Relaxed structures from a DFT study of CH3 adsorbed on Si-terminated PtSi(011) (axes b < a < c)

They can include metastable forms and reference structures, such as a clean host or a free molecule. Learned potentials proposed many of the starting structures, and made any amorphous part.

A slab (CH3Pt48Si48), relaxed in rev-vdW-DF2 with the first 48 atoms held:
100
Lattice="13.2958 0 0 -5.9615 11.8844 0 0 0 22.5" pbc="T T F"
Si 6.135 1.099 6
Si 12.101 1.52 6
Si 1.321 4.07 6
Si 7.286 4.491 6
Si -3.494 7.041 6
Si 2.472 7.462 6
Si 4.988 10.012 6
Si -2.342 10.433 6
Pt 3.877 0.831 6.859
Pt 8.06 2.352 6.859
Pt -0.938 3.802 6.859
Pt 3.245 5.323 6.859
Pt 7.544 6.773 6.859
Pt -1.569 8.294 6.859
Pt 2.729 9.744 6.859
Pt 6.912 11.265 6.859
Pt 10.164 0.376 7.21
Pt 1.167 1.826 7.21
Pt 5.35 3.347 7.21
Pt 9.648 4.797 7.21
Pt 0.535 6.318 7.21
Pt 4.834 7.768 7.21
Pt -4.279 9.289 7.21
Pt 0.019 10.739 7.21
Si 7.906 0.108 8.069
Si 10.422 2.658 8.069
Si 3.091 3.079 8.069
Si 5.607 5.629 8.069
Si -1.723 6.051 8.069
Si 0.793 8.601 8.069
Si 6.758 9.022 8.069
Si -4.021 11.572 8.069
Si 4.608 0.151 9.099
Si 7.124 2.701 9.099
Si -0.206 3.122 9.099
Si 2.31 5.672 9.099
Si 8.275 6.093 9.099
Si -2.505 8.643 9.099
Si 3.461 9.065 9.099
Si 5.977 11.615 9.099
Pt 0.567 0.984 9.958
Pt 4.866 2.433 9.958
Pt 9.049 3.955 9.958
Pt 0.051 5.405 9.958
Pt 4.234 6.926 9.958
Pt 8.533 8.376 9.958
Pt -0.58 9.897 9.958
Pt 3.719 11.347 9.958
Pt 6.942 0.479 10.27
Pt 11.178 1.971 10.264
Pt 2.141 3.442 10.268
Pt 6.362 4.939 10.264
Pt -2.675 6.415 10.265
Pt 1.547 7.91 10.265
Pt 5.808 9.384 10.261
Pt -3.266 10.882 10.264
Si 2.849 1.297 11.121
Si 8.939 1.65 11.112
Si -1.968 4.273 11.122
Si 4.133 4.607 11.118
Si 6.513 7.242 11.118
Si -0.686 7.582 11.122
Si 1.689 10.217 11.096
Si 7.799 10.551 11.122
Si -0.431 1.221 12.285
Si 5.557 1.625 12.288
Si 8.058 4.199 12.287
Si 0.724 4.603 12.29
Si 3.243 7.15 12.279
Si 9.205 7.588 12.29
Si -1.564 10.129 12.297
Si 4.393 10.55 12.294
Pt 10.527 0.974 13.034
Pt 1.558 2.417 13.045
Pt 5.734 3.938 13.04
Pt 0.916 6.909 13.035
Pt -3.897 9.898 13.043
Pt 10.033 5.404 13.051
Pt 5.21 8.368 13.052
Pt 0.417 11.323 13.103
Pt 3.602 0.422 13.197
Pt 7.85 1.911 13.214
Pt -1.236 3.387 13.197
Pt 3.031 4.86 13.2
Pt 7.244 6.367 13.195
Pt -1.786 7.835 13.206
Pt 2.425 9.332 13.162
Pt 6.693 10.814 13.206
Si 2.676 11.639 14.135
Si 1.311 0.168 14.152
Si 3.831 2.71 14.168
Si 9.779 3.145 14.15
Si -0.992 5.681 14.169
Si 4.969 6.1 14.159
Si 7.485 8.657 14.164
Si 0.155 9.067 14.151
C 3.023 11.395 15.967
H 3.887 10.729 16.105
H 9.204 0.483 16.433
H 2.145 10.947 16.455

A slab (CH3Pt48Si48), relaxed in rev-vdW-DF2 with the first 48 atoms held:
100
Lattice="13.2958 0 0 -5.9615 11.8844 0 0 0 22.5" pbc="T T F"
Si 6.135 1.099 6
Si 12.101 1.52 6
Si 1.321 4.07 6
Si 7.286 4.491 6
Si -3.494 7.041 6
Si 2.472 7.462 6
Si 4.988 10.012 6
Si -2.342 10.433 6
Pt 3.877 0.831 6.859
Pt 8.06 2.352 6.859
Pt -0.938 3.802 6.859
Pt 3.245 5.323 6.859
Pt 7.544 6.773 6.859
Pt -1.569 8.294 6.859
Pt 2.729 9.744 6.859
Pt 6.912 11.265 6.859
Pt 10.164 0.376 7.21
Pt 1.167 1.826 7.21
Pt 5.35 3.347 7.21
Pt 9.648 4.797 7.21
Pt 0.535 6.318 7.21
Pt 4.834 7.768 7.21
Pt -4.279 9.289 7.21
Pt 0.019 10.739 7.21
Si 7.906 0.108 8.069
Si 10.422 2.658 8.069
Si 3.091 3.079 8.069
Si 5.607 5.629 8.069
Si -1.723 6.051 8.069
Si 0.793 8.601 8.069
Si 6.758 9.022 8.069
Si -4.021 11.572 8.069
Si 4.608 0.151 9.099
Si 7.124 2.701 9.099
Si -0.206 3.122 9.099
Si 2.31 5.672 9.099
Si 8.275 6.093 9.099
Si -2.505 8.643 9.099
Si 3.461 9.065 9.099
Si 5.977 11.615 9.099
Pt 0.567 0.984 9.958
Pt 4.866 2.433 9.958
Pt 9.049 3.955 9.958
Pt 0.051 5.405 9.958
Pt 4.234 6.926 9.958
Pt 8.533 8.376 9.958
Pt -0.58 9.897 9.958
Pt 3.719 11.347 9.958
Pt 6.95 0.473 10.264
Pt 11.172 1.971 10.261
Pt 2.137 3.447 10.264
Pt 6.36 4.942 10.265
Pt -2.679 6.417 10.264
Pt 1.543 7.914 10.267
Pt 5.803 9.386 10.264
Pt -3.258 10.877 10.27
Si 2.855 1.302 11.112
Si 8.941 1.641 11.118
Si -1.973 4.274 11.122
Si 4.128 4.613 11.122
Si 6.511 7.244 11.121
Si -0.692 7.585 11.12
Si 1.691 10.217 11.118
Si 7.802 10.547 11.095
Si -0.447 1.229 12.294
Si 5.528 1.657 12.287
Si 8.043 4.202 12.29
Si 0.711 4.619 12.285
Si 3.216 7.168 12.29
Si 9.181 7.6 12.296
Si -1.612 10.152 12.287
Si 4.364 10.562 12.28
Pt 1.538 2.419 13.034
Pt 10.021 5.411 13.043
Pt 0.889 6.933 13.045
Pt 5.192 8.375 13.034
Pt 0.375 11.347 13.04
Pt 10.532 0.982 13.053
Pt 5.719 3.963 13.051
Pt -3.935 9.906 13.102
Pt 3.577 0.445 13.213
Pt 7.831 1.902 13.195
Pt -1.243 3.404 13.206
Pt 3.008 4.872 13.196
Pt 7.231 6.373 13.206
Pt -1.811 7.866 13.197
Pt 2.411 9.345 13.2
Pt 6.68 10.809 13.161
Si 1.296 0.183 14.136
Si 3.815 2.723 14.149
Si 7.461 8.661 14.149
Si 9.77 3.145 14.164
Si -1.011 5.704 14.152
Si 4.949 6.118 14.169
Si 0.132 9.096 14.167
Si 2.651 11.634 14.16
C 0.93 0.389 15.969
H -0.047 0.874 16.109
H 1.709 1.013 16.431
H -5.047 11.288 16.459
